Relaxed structures from a DFT study of these cases:
- a single Rh adatom on Ru(0001), with a full layer of H in fcc hollows
- a 2-atom Rh cluster on Ru(0001), with a full layer of H in fcc hollows
- a 3-atom Rh cluster on Ru(0001), with a full layer of H in fcc hollows

They can include metastable forms and reference structures, such as a clean host or a free molecule. Learned potentials proposed many of the starting structures, and made any amorphous part.

A slab (H16RhRu64), relaxed in r2SCAN+rVV10 with the first 32 atoms held:
81
Lattice="10.788 0 0 -5.394 9.3427 0 0 0 25.9" pbc="T T F"
Ru -0.002 1.559 2
Ru 2.695 1.559 2
Ru 5.392 1.559 2
Ru 8.089 1.559 2
Ru -1.35 3.894 2
Ru 1.347 3.894 2
Ru 4.044 3.894 2
Ru 6.741 3.894 2
Ru -2.699 6.23 2
Ru -0.002 6.23 2
Ru 2.695 6.23 2
Ru 5.392 6.23 2
Ru -4.047 8.566 2
Ru -1.35 8.566 2
Ru 1.347 8.566 2
Ru 4.044 8.566 2
Ru 1.347 0.78 4.126
Ru 4.044 0.78 4.126
Ru 6.741 0.78 4.126
Ru 9.438 0.78 4.126
Ru -0.002 3.116 4.126
Ru 2.695 3.116 4.126
Ru 5.392 3.116 4.126
Ru 8.089 3.116 4.126
Ru -1.35 5.452 4.126
Ru 1.347 5.452 4.126
Ru 4.044 5.452 4.126
Ru 6.741 5.452 4.126
Ru -2.699 7.787 4.126
Ru -0.002 7.787 4.126
Ru 2.695 7.787 4.126
Ru 5.392 7.787 4.126
Ru -0.002 1.563 6.233
Ru 2.695 1.559 6.233
Ru 5.392 1.565 6.237
Ru 8.089 1.559 6.233
Ru -1.348 3.893 6.233
Ru 1.343 3.893 6.233
Ru 4.041 3.89 6.236
Ru 6.742 3.89 6.236
Ru -2.694 6.231 6.236
Ru -0.002 6.231 6.233
Ru 2.69 6.231 6.236
Ru 5.392 6.23 6.195
Ru -4.045 8.57 6.236
Ru -1.356 8.563 6.238
Ru 1.352 8.563 6.238
Ru 4.04 8.57 6.236
Ru 1.352 0.785 8.342
Ru 4.042 0.781 8.345
Ru 6.741 0.781 8.345
Ru 9.431 0.785 8.342
Ru 2.694 3.109 8.342
Ru 8.09 3.11 8.342
Ru -1.345 5.455 8.342
Ru 1.34 5.455 8.342
Ru 4.059 5.461 8.314
Ru 6.724 5.461 8.314
Ru -0.002 7.787 8.345
Ru 5.391 7.769 8.314
Ru -0.002 3.116 8.353
Ru 5.391 3.115 8.352
Ru -2.699 7.788 8.352
Ru 2.694 7.788 8.352
H 2.707 4.68 9.344
H 8.077 4.68 9.345
H 5.392 9.331 9.344
H 5.392 0.002 9.377
H -1.348 2.339 9.38
H 1.344 2.339 9.38
H 4.042 2.347 9.386
H 6.741 2.347 9.386
H -0.002 4.67 9.38
H -1.358 7.003 9.386
H 1.353 7.003 9.387
H -2.708 9.341 9.386
H 2.703 9.342 9.386
H 5.392 4.712 9.601
H 4.079 6.989 9.603
H 6.705 6.989 9.603
Rh 5.392 6.229 10.485

A slab (H16RhRu64), relaxed in RPBE with the first 32 atoms held:
81
Lattice="10.788 0 0 -5.394 9.3427 0 0 0 25.9" pbc="T T F"
Ru -0.002 1.559 2
Ru 2.695 1.559 2
Ru 5.392 1.559 2
Ru 8.089 1.559 2
Ru -1.35 3.894 2
Ru 1.347 3.894 2
Ru 4.044 3.894 2
Ru 6.741 3.894 2
Ru -2.699 6.23 2
Ru -0.002 6.23 2
Ru 2.695 6.23 2
Ru 5.392 6.23 2
Ru -4.047 8.566 2
Ru -1.35 8.566 2
Ru 1.347 8.566 2
Ru 4.044 8.566 2
Ru 1.347 0.78 4.126
Ru 4.044 0.78 4.126
Ru 6.741 0.78 4.126
Ru 9.438 0.78 4.126
Ru -0.002 3.116 4.126
Ru 2.695 3.116 4.126
Ru 5.392 3.116 4.126
Ru 8.089 3.116 4.126
Ru -1.35 5.452 4.126
Ru 1.347 5.452 4.126
Ru 4.044 5.452 4.126
Ru 6.741 5.452 4.126
Ru -2.699 7.787 4.126
Ru -0.002 7.787 4.126
Ru 2.695 7.787 4.126
Ru 5.392 7.787 4.126
Ru 5.392 6.23 6.247
Ru -0.002 1.562 6.279
Ru 2.696 1.558 6.28
Ru 5.392 1.564 6.285
Ru 8.089 1.558 6.28
Ru -1.347 3.893 6.279
Ru 1.344 3.893 6.279
Ru 4.043 3.891 6.285
Ru 6.742 3.891 6.285
Ru -2.695 6.231 6.285
Ru -0.002 6.231 6.28
Ru 2.692 6.231 6.285
Ru -4.045 8.568 6.285
Ru -1.355 8.563 6.286
Ru 1.351 8.563 6.286
Ru 4.041 8.568 6.285
Ru 1.352 0.785 8.433
Ru 4.042 0.781 8.439
Ru 6.742 0.781 8.439
Ru 9.432 0.785 8.433
Ru -0.002 3.116 8.446
Ru 2.694 3.108 8.433
Ru 5.392 3.115 8.445
Ru 8.091 3.109 8.433
Ru -1.343 5.454 8.433
Ru 1.34 5.454 8.433
Ru 4.058 5.46 8.415
Ru 6.727 5.46 8.415
Ru -2.698 7.788 8.444
Ru -0.002 7.786 8.439
Ru 2.694 7.788 8.444
Ru 5.392 7.771 8.415
H 5.392 0.002 9.49
H -1.346 2.34 9.493
H 1.342 2.34 9.493
H 4.042 2.347 9.497
H 6.743 2.348 9.497
H -0.002 4.668 9.493
H 2.703 4.677 9.459
H 8.082 4.677 9.459
H -1.358 7.002 9.497
H 1.354 7.002 9.497
H -2.708 9.341 9.497
H 2.705 9.342 9.497
H 5.392 9.336 9.459
H 5.392 4.712 9.735
H 4.079 6.989 9.736
H 6.706 6.989 9.736
Rh 5.392 6.229 10.637

A slab (H16RhRu64), relaxed in PBEsol with the first 32 atoms held:
81
Lattice="10.788 0 0 -5.394 9.3427 0 0 0 25.9" pbc="T T F"
Ru -0.002 1.559 2
Ru 2.695 1.559 2
Ru 5.392 1.559 2
Ru 8.089 1.559 2
Ru -1.35 3.894 2
Ru 1.347 3.894 2
Ru 4.044 3.894 2
Ru 6.741 3.894 2
Ru -2.699 6.23 2
Ru -0.002 6.23 2
Ru 2.695 6.23 2
Ru 5.392 6.23 2
Ru -4.047 8.566 2
Ru -1.35 8.566 2
Ru 1.347 8.566 2
Ru 4.044 8.566 2
Ru 1.347 0.78 4.126
Ru 4.044 0.78 4.126
Ru 6.741 0.78 4.126
Ru 9.438 0.78 4.126
Ru -0.002 3.116 4.126
Ru 2.695 3.116 4.126
Ru 5.392 3.116 4.126
Ru 8.089 3.116 4.126
Ru -1.35 5.452 4.126
Ru 1.347 5.452 4.126
Ru 4.044 5.452 4.126
Ru 6.741 5.452 4.126
Ru -2.699 7.787 4.126
Ru -0.002 7.787 4.126
Ru 2.695 7.787 4.126
Ru 5.392 7.787 4.126
Ru -0.002 1.562 6.224
Ru 2.696 1.559 6.225
Ru 5.392 1.565 6.228
Ru 8.089 1.559 6.225
Ru -1.347 3.893 6.225
Ru 1.343 3.893 6.224
Ru 4.042 3.89 6.229
Ru 6.742 3.89 6.229
Ru -2.694 6.231 6.229
Ru -0.002 6.23 6.225
Ru 2.691 6.231 6.229
Ru 5.392 6.23 6.193
Ru -4.044 8.569 6.229
Ru -1.355 8.563 6.228
Ru 1.352 8.563 6.228
Ru 4.041 8.569 6.229
Ru 1.353 0.786 8.327
Ru 4.042 0.781 8.33
Ru 6.742 0.781 8.33
Ru 9.432 0.786 8.327
Ru -0.002 3.116 8.338
Ru 2.693 3.108 8.327
Ru 5.392 3.114 8.338
Ru 8.091 3.108 8.327
Ru -1.342 5.454 8.327
Ru 1.339 5.454 8.327
Ru 4.057 5.459 8.306
Ru 6.728 5.459 8.306
Ru -2.697 7.788 8.338
Ru -0.002 7.785 8.33
Ru 2.694 7.788 8.338
Ru 5.392 7.772 8.306
H 2.705 4.678 9.334
H 8.08 4.678 9.334
H 5.392 9.333 9.334
H 2.688 -0.001 9.37
H 5.392 0.002 9.36
H 8.097 -0.001 9.37
H -1.346 2.34 9.367
H 1.342 2.34 9.367
H 4.042 2.345 9.37
H 6.742 2.345 9.37
H -0.002 4.668 9.367
H -1.356 7.003 9.37
H 1.353 7.003 9.37
H 5.392 4.695 9.591
H 4.064 6.997 9.592
H 6.72 6.997 9.592
Rh 5.392 6.229 10.449

A slab (H16Rh2Ru64), relaxed in r2SCAN+rVV10 with the first 32 atoms held:
82
Lattice="10.788 0 0 -5.394 9.3427 0 0 0 25.9" pbc="T T F"
Ru -0.002 1.559 2
Ru 2.695 1.559 2
Ru 5.392 1.559 2
Ru 8.089 1.559 2
Ru -1.35 3.894 2
Ru 1.347 3.894 2
Ru 4.044 3.894 2
Ru 6.741 3.894 2
Ru -2.699 6.23 2
Ru -0.002 6.23 2
Ru 2.695 6.23 2
Ru 5.392 6.23 2
Ru -4.047 8.566 2
Ru -1.35 8.566 2
Ru 1.347 8.566 2
Ru 4.044 8.566 2
Ru 1.347 0.78 4.126
Ru 4.044 0.78 4.126
Ru 6.741 0.78 4.126
Ru 9.438 0.78 4.126
Ru -0.002 3.116 4.126
Ru 2.695 3.116 4.126
Ru 5.392 3.116 4.126
Ru 8.089 3.116 4.126
Ru -1.35 5.452 4.126
Ru 1.347 5.452 4.126
Ru 4.044 5.452 4.126
Ru 6.741 5.452 4.126
Ru -2.699 7.787 4.126
Ru -0.002 7.787 4.126
Ru 2.695 7.787 4.126
Ru 5.392 7.787 4.126
Ru -0.002 1.566 6.247
Ru 2.695 1.567 6.247
Ru 5.393 1.562 6.234
Ru 8.088 1.562 6.234
Ru -1.351 3.888 6.229
Ru 4.045 3.888 6.229
Ru 6.741 3.895 6.224
Ru -2.704 6.233 6.228
Ru 0.002 6.224 6.215
Ru 2.692 6.224 6.215
Ru 5.397 6.233 6.228
Ru -1.352 8.575 6.234
Ru 1.347 8.573 6.244
Ru 4.045 8.575 6.234
Ru 1.347 3.901 6.251
Ru -4.047 8.565 6.256
Ru 4.046 0.776 8.347
Ru 6.741 0.786 8.345
Ru 9.436 0.776 8.347
Ru 0.003 3.125 8.347
Ru 2.691 3.125 8.347
Ru 5.393 3.108 8.344
Ru 8.089 3.108 8.344
Ru -1.355 5.471 8.324
Ru 4.049 5.471 8.324
Ru 6.741 5.451 8.328
Ru -2.701 7.794 8.347
Ru -0.007 7.795 8.306
Ru 2.7 7.795 8.306
Ru 5.394 7.794 8.347
Ru 1.347 0.791 8.352
Ru 1.347 5.472 8.379
H 5.395 4.659 9.344
H 8.086 4.659 9.345
H 4.056 2.348 9.378
H 6.741 2.337 9.381
H 9.425 2.348 9.378
H 1.347 2.37 9.396
H 6.741 7.005 9.376
H -2.688 9.341 9.389
H 0.011 9.323 9.375
H 2.683 9.323 9.375
H 5.381 9.342 9.389
H -0.123 4.816 9.664
H 2.817 4.819 9.669
H -1.529 6.747 9.677
H 4.226 6.742 9.68
Rh 0.026 6.372 10.428
Rh 2.669 6.373 10.429
H 1.347 6.568 11.561

A slab (H16Rh2Ru64), relaxed in r2SCAN+rVV10 with the first 32 atoms held:
82
Lattice="10.788 0 0 -5.394 9.3427 0 0 0 25.9" pbc="T T F"
Ru -0.002 1.559 2
Ru 2.695 1.559 2
Ru 5.392 1.559 2
Ru 8.089 1.559 2
Ru -1.35 3.894 2
Ru 1.347 3.894 2
Ru 4.044 3.894 2
Ru 6.741 3.894 2
Ru -2.699 6.23 2
Ru -0.002 6.23 2
Ru 2.695 6.23 2
Ru 5.392 6.23 2
Ru -4.047 8.566 2
Ru -1.35 8.566 2
Ru 1.347 8.566 2
Ru 4.044 8.566 2
Ru 1.347 0.78 4.126
Ru 4.044 0.78 4.126
Ru 6.741 0.78 4.126
Ru 9.438 0.78 4.126
Ru -0.002 3.116 4.126
Ru 2.695 3.116 4.126
Ru 5.392 3.116 4.126
Ru 8.089 3.116 4.126
Ru -1.35 5.452 4.126
Ru 1.347 5.452 4.126
Ru 4.044 5.452 4.126
Ru 6.741 5.452 4.126
Ru -2.699 7.787 4.126
Ru -0.002 7.787 4.126
Ru 2.695 7.787 4.126
Ru 5.392 7.787 4.126
Ru 0 1.557 6.234
Ru 2.697 1.556 6.243
Ru 5.389 1.56 6.21
Ru 8.094 1.555 6.243
Ru 1.352 3.891 6.25
Ru 4.044 3.9 6.229
Ru 6.744 3.9 6.224
Ru -2.7 6.224 6.228
Ru 0.006 6.23 6.24
Ru 2.699 6.23 6.234
Ru 5.393 6.232 6.225
Ru -4.05 8.565 6.236
Ru -1.353 8.566 6.21
Ru 4.047 8.565 6.234
Ru -1.35 3.896 6.257
Ru 1.349 8.562 6.254
Ru 6.737 0.793 8.317
Ru 9.439 0.785 8.346
Ru 2.714 3.106 8.334
Ru 5.404 3.105 8.297
Ru 8.101 3.122 8.343
Ru -1.347 5.44 8.338
Ru 1.34 5.462 8.346
Ru 6.747 5.458 8.334
Ru -2.677 7.774 8.326
Ru -0.005 7.778 8.314
Ru 2.704 7.784 8.347
Ru 5.38 7.783 8.349
Ru 1.357 0.789 8.357
Ru 4.052 0.82 8.351
Ru 0.003 3.115 8.354
Ru 4.039 5.445 8.351
H 5.375 4.644 9.348
H 1.379 2.317 9.393
H 9.428 2.327 9.391
H 0.008 4.677 9.388
H 2.715 4.673 9.375
H 8.072 4.685 9.387
H 1.346 7.042 9.375
H 4.049 6.998 9.386
H 6.732 7.004 9.352
H -5.39 9.336 9.373
H 2.69 9.339 9.359
H -2.828 9.269 9.544
H 6.64 2.437 9.632
H -1.506 7.103 9.667
Rh 5.259 1.652 10.433
Rh -1.364 8.695 10.445
H 5.7 0.048 10.483
H 4.233 0.747 11.52

A slab (H16Rh2Ru64), relaxed in RPBE with the first 32 atoms held:
82
Lattice="10.788 0 0 -5.394 9.3427 0 0 0 25.9" pbc="T T F"
Ru -0.002 1.559 2
Ru 2.695 1.559 2
Ru 5.392 1.559 2
Ru 8.089 1.559 2
Ru -1.35 3.894 2
Ru 1.347 3.894 2
Ru 4.044 3.894 2
Ru 6.741 3.894 2
Ru -2.699 6.23 2
Ru -0.002 6.23 2
Ru 2.695 6.23 2
Ru 5.392 6.23 2
Ru -4.047 8.566 2
Ru -1.35 8.566 2
Ru 1.347 8.566 2
Ru 4.044 8.566 2
Ru 1.347 0.78 4.126
Ru 4.044 0.78 4.126
Ru 6.741 0.78 4.126
Ru 9.438 0.78 4.126
Ru -0.002 3.116 4.126
Ru 2.695 3.116 4.126
Ru 5.392 3.116 4.126
Ru 8.089 3.116 4.126
Ru -1.35 5.452 4.126
Ru 1.347 5.452 4.126
Ru 4.044 5.452 4.126
Ru 6.741 5.452 4.126
Ru -2.699 7.787 4.126
Ru -0.002 7.787 4.126
Ru 2.695 7.787 4.126
Ru 5.392 7.787 4.126
Ru -0.001 1.566 6.294
Ru 2.695 1.566 6.295
Ru 5.393 1.562 6.281
Ru 8.088 1.562 6.281
Ru -1.351 3.89 6.278
Ru 1.347 3.901 6.301
Ru 4.044 3.89 6.278
Ru 6.741 3.896 6.27
Ru -2.702 6.233 6.276
Ru 0.002 6.225 6.269
Ru 2.691 6.225 6.268
Ru 5.395 6.233 6.276
Ru -4.047 8.564 6.306
Ru -1.35 8.573 6.284
Ru 1.347 8.57 6.294
Ru 4.044 8.573 6.284
Ru 1.347 0.791 8.446
Ru 4.045 0.778 8.439
Ru 6.741 0.785 8.436
Ru 9.437 0.778 8.44
Ru 0.002 3.125 8.438
Ru 2.692 3.125 8.437
Ru 5.393 3.111 8.435
Ru 8.089 3.111 8.435
Ru -1.353 5.469 8.427
Ru 4.047 5.469 8.427
Ru 6.741 5.45 8.417
Ru -2.701 7.795 8.441
Ru -0.005 7.794 8.405
Ru 2.699 7.794 8.404
Ru 5.395 7.795 8.44
Ru 1.347 5.47 8.486
H 2.708 0 9.501
H 10.774 0 9.501
H 4.057 2.35 9.489
H 6.741 2.338 9.49
H 9.424 2.349 9.489
H 1.347 2.37 9.504
H 5.4 4.657 9.46
H 8.082 4.657 9.46
H 6.741 7.004 9.487
H 0.01 9.327 9.486
H 2.683 9.327 9.485
H -0.129 4.812 9.797
H 2.822 4.815 9.8
H -1.539 6.747 9.802
H 4.236 6.744 9.804
Rh 0.01 6.366 10.587
Rh 2.685 6.367 10.587
H 1.347 6.519 11.738

A slab (H16Rh2Ru64), relaxed in PBEsol with the first 32 atoms held:
82
Lattice="10.788 0 0 -5.394 9.3427 0 0 0 25.9" pbc="T T F"
Ru -0.002 1.559 2
Ru 2.695 1.559 2
Ru 5.392 1.559 2
Ru 8.089 1.559 2
Ru -1.35 3.894 2
Ru 1.347 3.894 2
Ru 4.044 3.894 2
Ru 6.741 3.894 2
Ru -2.699 6.23 2
Ru -0.002 6.23 2
Ru 2.695 6.23 2
Ru 5.392 6.23 2
Ru -4.047 8.566 2
Ru -1.35 8.566 2
Ru 1.347 8.566 2
Ru 4.044 8.566 2
Ru 1.347 0.78 4.126
Ru 4.044 0.78 4.126
Ru 6.741 0.78 4.126
Ru 9.438 0.78 4.126
Ru -0.002 3.116 4.126
Ru 2.695 3.116 4.126
Ru 5.392 3.116 4.126
Ru 8.089 3.116 4.126
Ru -1.35 5.452 4.126
Ru 1.347 5.452 4.126
Ru 4.044 5.452 4.126
Ru 6.741 5.452 4.126
Ru -2.699 7.787 4.126
Ru -0.002 7.787 4.126
Ru 2.695 7.787 4.126
Ru 5.392 7.787 4.126
Ru -0.002 1.565 6.235
Ru 2.695 1.565 6.235
Ru 5.393 1.561 6.227
Ru 8.089 1.561 6.227
Ru -1.351 3.89 6.222
Ru 1.347 3.898 6.242
Ru 4.044 3.89 6.222
Ru 6.741 3.896 6.217
Ru -2.704 6.234 6.22
Ru 0.001 6.226 6.212
Ru 2.693 6.226 6.212
Ru 5.397 6.234 6.22
Ru -4.047 8.566 6.239
Ru -1.351 8.573 6.227
Ru 1.347 8.571 6.238
Ru 4.044 8.573 6.227
Ru 1.347 0.789 8.336
Ru 4.047 0.775 8.331
Ru 6.741 0.782 8.331
Ru 9.434 0.775 8.331
Ru 0.003 3.125 8.338
Ru 2.691 3.126 8.338
Ru 5.394 3.111 8.328
Ru 8.088 3.111 8.328
Ru 6.741 5.449 8.316
Ru -1.362 5.463 8.317
Ru 4.056 5.463 8.317
Ru -2.703 7.796 8.334
Ru -0.008 7.802 8.303
Ru 2.702 7.801 8.304
Ru 5.397 7.796 8.334
Ru 1.347 5.456 8.352
H 5.398 4.665 9.343
H 8.084 4.665 9.343
H 2.704 -0.001 9.373
H 10.777 -0.001 9.373
H 4.053 2.342 9.36
H 6.741 2.336 9.363
H 9.428 2.342 9.36
H 1.347 2.361 9.379
H 6.741 7.007 9.364
H 0.01 9.334 9.369
H 2.684 9.334 9.369
H -0.167 4.739 9.62
H 2.86 4.739 9.62
H -1.502 6.815 9.611
H 4.196 6.815 9.61
Rh 0.05 6.332 10.387
Rh 2.643 6.332 10.387
H 1.347 6.577 11.541

A slab (H16Rh3Ru64), relaxed in r2SCAN+rVV10 with the first 32 atoms held:
83
Lattice="10.788 0 0 -5.394 9.3427 0 0 0 25.9" pbc="T T F"
Ru -0.002 1.559 2
Ru 2.695 1.559 2
Ru 5.392 1.559 2
Ru 8.089 1.559 2
Ru -1.35 3.894 2
Ru 1.347 3.894 2
Ru 4.044 3.894 2
Ru 6.741 3.894 2
Ru -2.699 6.23 2
Ru -0.002 6.23 2
Ru 2.695 6.23 2
Ru 5.392 6.23 2
Ru -4.047 8.566 2
Ru -1.35 8.566 2
Ru 1.347 8.566 2
Ru 4.044 8.566 2
Ru 1.347 0.78 4.126
Ru 4.044 0.78 4.126
Ru 6.741 0.78 4.126
Ru 9.438 0.78 4.126
Ru -0.002 3.116 4.126
Ru 2.695 3.116 4.126
Ru 5.392 3.116 4.126
Ru 8.089 3.116 4.126
Ru -1.35 5.452 4.126
Ru 1.347 5.452 4.126
Ru 4.044 5.452 4.126
Ru 6.741 5.452 4.126
Ru -2.699 7.787 4.126
Ru -0.002 7.787 4.126
Ru 2.695 7.787 4.126
Ru 5.392 7.787 4.126
Ru 2.693 1.559 6.244
Ru 5.394 1.57 6.228
Ru 8.09 1.563 6.238
Ru 4.044 3.902 6.237
Ru 6.74 3.9 6.236
Ru -2.702 6.23 6.233
Ru -0.001 6.229 6.237
Ru 2.702 6.23 6.226
Ru 5.393 6.233 6.221
Ru -4.051 8.566 6.238
Ru -1.356 8.567 6.225
Ru 1.353 8.563 6.222
Ru 4.048 8.564 6.232
Ru -0.001 1.56 6.258
Ru -1.352 3.896 6.261
Ru 1.347 3.893 6.259
Ru 4.038 0.791 8.32
Ru 6.783 0.765 8.316
Ru 9.421 0.774 8.337
Ru 2.689 3.111 8.345
Ru 5.392 3.142 8.327
Ru 1.343 5.446 8.348
Ru 4.044 5.454 8.342
Ru 6.739 5.462 8.338
Ru -2.699 7.786 8.343
Ru 0.008 7.769 8.296
Ru 2.695 7.795 8.316
Ru 5.372 7.791 8.347
Ru 1.363 0.787 8.364
Ru 0.002 3.113 8.366
Ru 8.087 3.096 8.357
Ru -1.342 5.45 8.35
H 1.359 2.324 9.409
H 9.416 2.32 9.395
H -2.702 4.683 9.365
H -0.001 4.693 9.4
H 2.712 4.69 9.381
H 5.389 4.717 9.366
H 4.034 7.034 9.372
H 6.724 7.005 9.357
H 5.375 9.324 9.377
H 4.141 2.45 9.624
H 1.463 7.021 9.63
H -2.814 9.212 9.62
H 6.72 2.612 9.694
H -1.549 7.026 9.669
Rh 5.501 1.589 10.441
Rh -1.263 8.617 10.396
Rh 1.41 8.636 10.378
H 6.653 0.714 11.412
H 4.466 0.621 11.455

A slab (H16Rh3Ru64), relaxed in r2SCAN+rVV10 with the first 32 atoms held:
83
Lattice="10.788 0 0 -5.394 9.3427 0 0 0 25.9" pbc="T T F"
Ru -0.002 1.559 2
Ru 2.695 1.559 2
Ru 5.392 1.559 2
Ru 8.089 1.559 2
Ru -1.35 3.894 2
Ru 1.347 3.894 2
Ru 4.044 3.894 2
Ru 6.741 3.894 2
Ru -2.699 6.23 2
Ru -0.002 6.23 2
Ru 2.695 6.23 2
Ru 5.392 6.23 2
Ru -4.047 8.566 2
Ru -1.35 8.566 2
Ru 1.347 8.566 2
Ru 4.044 8.566 2
Ru 1.347 0.78 4.126
Ru 4.044 0.78 4.126
Ru 6.741 0.78 4.126
Ru 9.438 0.78 4.126
Ru -0.002 3.116 4.126
Ru 2.695 3.116 4.126
Ru 5.392 3.116 4.126
Ru 8.089 3.116 4.126
Ru -1.35 5.452 4.126
Ru 1.347 5.452 4.126
Ru 4.044 5.452 4.126
Ru 6.741 5.452 4.126
Ru -2.699 7.787 4.126
Ru -0.002 7.787 4.126
Ru 2.695 7.787 4.126
Ru 5.392 7.787 4.126
Ru 0.001 1.562 6.24
Ru 2.693 1.564 6.243
Ru -1.347 3.895 6.24
Ru 1.347 3.895 6.225
Ru 4.038 3.892 6.225
Ru 6.742 3.892 6.239
Ru -2.689 6.228 6.221
Ru 0.001 6.226 6.243
Ru 2.69 6.227 6.225
Ru 5.378 6.223 6.217
Ru -4.045 8.576 6.222
Ru -1.35 8.566 6.244
Ru 4.042 8.569 6.239
Ru 5.392 1.557 6.261
Ru 8.091 1.56 6.261
Ru 1.344 8.566 6.261
Ru 1.348 0.783 8.346
Ru 4.05 0.773 8.35
Ru 0.008 3.121 8.343
Ru 5.392 3.141 8.343
Ru 4.037 5.448 8.308
Ru 6.707 5.427 8.281
Ru -1.348 5.452 8.344
Ru -2.688 7.793 8.31
Ru -0.006 7.797 8.349
Ru 2.716 7.775 8.342
Ru 5.352 7.771 8.283
Ru 6.734 0.777 8.368
Ru 9.437 0.764 8.365
Ru 2.708 3.126 8.351
Ru 8.074 3.126 8.366
Ru 1.362 5.458 8.351
H -1.349 2.338 9.367
H 1.353 2.359 9.364
H 4.037 2.359 9.383
H 6.739 2.36 9.392
H 0.022 4.667 9.362
H 2.739 4.699 9.391
H 1.362 6.992 9.383
H -0.012 9.339 9.412
H 2.713 9.332 9.392
H 2.566 0.065 9.631
H -1.36 6.858 9.636
H 0.003 0.231 9.684
H -2.488 4.554 9.692
Rh -2.834 6.126 10.427
Rh 5.278 6.158 10.35
Rh -4.197 8.494 10.428
H 6.606 5.515 11.314
H 5.388 7.631 11.311
H -3.081 7.562 11.37

A slab (H16Rh3Ru64), relaxed in RPBE with the first 32 atoms held:
83
Lattice="10.788 0 0 -5.394 9.3427 0 0 0 25.9" pbc="T T F"
Ru -0.002 1.559 2
Ru 2.695 1.559 2
Ru 5.392 1.559 2
Ru 8.089 1.559 2
Ru -1.35 3.894 2
Ru 1.347 3.894 2
Ru 4.044 3.894 2
Ru 6.741 3.894 2
Ru -2.699 6.23 2
Ru -0.002 6.23 2
Ru 2.695 6.23 2
Ru 5.392 6.23 2
Ru -4.047 8.566 2
Ru -1.35 8.566 2
Ru 1.347 8.566 2
Ru 4.044 8.566 2
Ru 1.347 0.78 4.126
Ru 4.044 0.78 4.126
Ru 6.741 0.78 4.126
Ru 9.438 0.78 4.126
Ru -0.002 3.116 4.126
Ru 2.695 3.116 4.126
Ru 5.392 3.116 4.126
Ru 8.089 3.116 4.126
Ru -1.35 5.452 4.126
Ru 1.347 5.452 4.126
Ru 4.044 5.452 4.126
Ru 6.741 5.452 4.126
Ru -2.699 7.787 4.126
Ru -0.002 7.787 4.126
Ru 2.695 7.787 4.126
Ru 5.392 7.787 4.126
Ru 0 1.558 6.305
Ru 2.696 1.557 6.295
Ru 5.394 1.566 6.28
Ru 8.089 1.561 6.289
Ru -1.351 3.895 6.311
Ru 1.35 3.893 6.309
Ru 4.048 3.899 6.286
Ru 6.741 3.896 6.285
Ru -2.699 6.23 6.282
Ru 0 6.231 6.289
Ru 2.702 6.229 6.272
Ru 5.395 6.231 6.268
Ru -4.048 8.565 6.286
Ru -1.352 8.567 6.279
Ru 1.353 8.564 6.276
Ru 4.049 8.564 6.28
Ru 4.043 0.788 8.422
Ru 6.779 0.765 8.418
Ru 9.425 0.773 8.428
Ru 2.693 3.111 8.438
Ru 5.395 3.135 8.427
Ru -1.34 5.448 8.442
Ru 1.345 5.445 8.44
Ru 4.047 5.453 8.43
Ru 6.741 5.46 8.426
Ru -2.695 7.785 8.444
Ru 0.01 7.773 8.403
Ru 2.698 7.793 8.412
Ru 5.377 7.79 8.437
Ru 1.362 0.785 8.455
Ru 0.004 3.112 8.459
Ru 8.091 3.097 8.452
H 1.361 2.323 9.517
H 9.419 2.319 9.505
H -2.701 4.684 9.479
H 0.001 4.691 9.51
H 2.715 4.69 9.49
H 5.391 4.719 9.475
H 4.04 7.032 9.483
H 6.723 6.999 9.47
H 5.376 9.321 9.489
H 4.143 2.454 9.746
H -2.816 9.215 9.736
H 6.728 2.621 9.82
H -1.554 7.018 9.794
H 1.471 7.018 9.751
Rh 1.438 8.632 10.534
Rh 5.504 1.602 10.603
Rh -1.283 8.607 10.558
H 4.449 0.627 11.626
H 6.661 0.71 11.591

A slab (H16Rh3Ru64), relaxed in PBEsol with the first 32 atoms held:
83
Lattice="10.788 0 0 -5.394 9.3427 0 0 0 25.9" pbc="T T F"
Ru -0.002 1.559 2
Ru 2.695 1.559 2
Ru 5.392 1.559 2
Ru 8.089 1.559 2
Ru -1.35 3.894 2
Ru 1.347 3.894 2
Ru 4.044 3.894 2
Ru 6.741 3.894 2
Ru -2.699 6.23 2
Ru -0.002 6.23 2
Ru 2.695 6.23 2
Ru 5.392 6.23 2
Ru -4.047 8.566 2
Ru -1.35 8.566 2
Ru 1.347 8.566 2
Ru 4.044 8.566 2
Ru 1.347 0.78 4.126
Ru 4.044 0.78 4.126
Ru 6.741 0.78 4.126
Ru 9.438 0.78 4.126
Ru -0.002 3.116 4.126
Ru 2.695 3.116 4.126
Ru 5.392 3.116 4.126
Ru 8.089 3.116 4.126
Ru -1.35 5.452 4.126
Ru 1.347 5.452 4.126
Ru 4.044 5.452 4.126
Ru 6.741 5.452 4.126
Ru -2.699 7.787 4.126
Ru -0.002 7.787 4.126
Ru 2.695 7.787 4.126
Ru 5.392 7.787 4.126
Ru -0.001 1.558 6.245
Ru 2.695 1.559 6.235
Ru 5.393 1.57 6.223
Ru 8.092 1.562 6.23
Ru -1.351 3.895 6.247
Ru 1.349 3.892 6.245
Ru 4.046 3.9 6.23
Ru 6.74 3.898 6.229
Ru -2.7 6.23 6.227
Ru 0 6.229 6.23
Ru 2.702 6.229 6.219
Ru 5.394 6.232 6.215
Ru -4.049 8.565 6.231
Ru -1.355 8.566 6.219
Ru 1.355 8.561 6.217
Ru 4.048 8.563 6.225
Ru 1.359 0.787 8.344
Ru 4.033 0.791 8.309
Ru 6.785 0.77 8.298
Ru 9.423 0.774 8.323
Ru 0.003 3.113 8.347
Ru 2.69 3.112 8.331
Ru 5.395 3.142 8.324
Ru 8.093 3.098 8.341
Ru -1.341 5.447 8.336
Ru 1.344 5.442 8.332
Ru 4.045 5.455 8.326
Ru 6.74 5.461 8.324
Ru -2.697 7.785 8.337
Ru 0.01 7.764 8.29
Ru 2.701 7.793 8.312
Ru 5.376 7.79 8.332
H 6.73 7.005 9.35
H 1.358 2.327 9.39
H 9.422 2.323 9.379
H -2.699 4.68 9.353
H 0.001 4.688 9.384
H 2.71 4.686 9.366
H 5.39 4.71 9.357
H 4.035 7.032 9.365
H 5.379 9.328 9.361
H 4.122 2.447 9.595
H -1.528 7.009 9.632
H 1.45 7.012 9.591
H -2.81 9.223 9.596
H 6.722 2.61 9.661
Rh 5.493 1.572 10.414
Rh -1.257 8.617 10.378
Rh 1.406 8.643 10.353
H 6.624 0.692 11.411
H 4.492 0.595 11.458
